Relaxed structures from a DFT study of gaseous Ru(CO)2(PF3); name: dicarbonyl(trifluorophosphine)ruthenium

They can include metastable forms and fragments. An ion may have rearranged or come apart. Learned potentials proposed many of the starting structures.

The neutral form of Ru(CO)2(PF3) (2 C, 3 F, 2 O, 1 P and 1 Ru atoms, singlet), relaxed in ωB97X-D3(BJ):
9
pbc="F F F"
Ru -0.853 -0.327 0.88
C -2.067 -0.261 -0.599
O -2.754 -0.037 -1.482
C 0.263 0.652 2.097
O 0.879 1.384 2.719
F 0.622 0.543 -1.805
P 0.705 -0.333 -0.514
F 2.149 0.063 -0.073
F 1.055 -1.683 -1.224

The cation of Ru(CO)2(PF3) (2 C, 3 F, 2 O, 1 P and 1 Ru atoms, charge +1, doublet), relaxed in ωB97X-D3(BJ):
9
pbc="F F F"
Ru -0.929 0.101 0.761
C -2.178 -0.276 -0.754
O -2.86 -0.492 -1.618
C 0.349 0.467 2.256
O 1.085 0.667 3.078
F 0.504 0.413 -2.045
P 0.735 -0.068 -0.604
F 2.026 0.68 -0.235
F 1.267 -1.49 -0.84

The anion of Ru(CO)2(PF3) (2 C, 3 F, 2 O, 1 P and 1 Ru atoms, charge -1, doublet), relaxed in ωB97X-D3(BJ):
9
pbc="F F F"
Ru -0.797 -0.514 0.797
C -2.14 -0.039 -0.433
O -2.84 0.444 -1.226
C 0.066 0.506 2.123
O 0.615 1.298 2.774
F 0.581 0.067 -2.079
P 0.789 -0.457 -0.583
F 2.087 0.444 -0.334
F 1.64 -1.749 -1.038
